Relaxed crystal structures

CuNbS3 (Pnma), relaxed in r2SCAN:
{"group": "Pnma", "cell": {"a": 9.545, "b": 3.512, "c": 11.922}, "sites": [["Nb", "4c", 0.1055, 0.25, 0.1344], ["Cu", "4c", 0.2285, 0.75, 0.2869], ["S", "4c", 0.9181, 0.75, 0.0986], ["S", "4c", 0.2768, 0.75, 0.1013], ["S", "4c", 0.0842, 0.25, 0.3253]]}

CuVS3 (Pnma), relaxed in r2SCANh:
{"group": "Pnma", "cell": {"a": 9.352, "b": 3.352, "c": 11.499}, "sites": [["V", "4c", 0.1093, 0.25, 0.1288], ["Cu", "4c", 0.2358, 0.75, 0.2831], ["S", "4c", 0.9252, 0.75, 0.0959], ["S", "4c", 0.2731, 0.75, 0.092], ["S", "4c", 0.0781, 0.25, 0.3136]]}

CuNbS3 (Pnma), relaxed in r2SCAN:
{"group": "Pnma", "cell": {"a": 9.705, "b": 3.464, "c": 12.662}, "sites": [["Nb", "4c", 0.0927, 0.25, 0.1505], ["Cu", "4c", 0.9462, 0.75, 0.2862], ["S", "4c", 0.9207, 0.75, 0.1072], ["S", "4c", 0.2631, 0.75, 0.1063], ["S", "4c", 0.09, 0.25, 0.3285]]}

CuMoS3 (Pmc21), relaxed in r2SCAN:
{"group": "Pmc2_1", "cell": {"a": 6.507, "b": 6.432, "c": 10.387}, "sites": [["Mo", "4c", 0.2224, 0.8488, 0.093], ["Cu", "2a", 0, 0.1016, 0.9378], ["Cu", "2b", 0.5, 0.0746, 0.9336], ["S", "2a", 0, 0.754, 0.923], ["S", "2b", 0.5, 0.7297, 0.9505], ["S", "2a", 0, 0.7323, 0.2549], ["S", "2b", 0.5, 0.7587, 0.2416], ["S", "4c", 0.2533, 0.1887, 0.0805]]}

CuVS3 (Pmn21), relaxed in r2SCAN:
{"group": "Pmn2_1", "cell": {"a": 3.668, "b": 5.496, "c": 10.731}, "sites": [["V", "2a", 0, -0.0209, 0], ["Cu", "2a", 0, -0.0007, 0.6867], ["S", "2a", 0, 0.7775, 0.5056], ["S", "2a", 0, 0.7589, 0.1645], ["S", "2a", 0, 0.7416, 0.8493]]}

CuVS3 (C2221), relaxed in r2SCAN:
{"group": "C222_1", "cell": {"a": 15.649, "b": 5.403, "c": 5.36}, "sites": [["V", "4a", 0.0857, 0, 0], ["Cu", "4a", 0.9096, 0, 0], ["S", "4b", 0, 0.241, 0.25], ["S", "8c", 0.1637, 0.7761, 0.2211]]}
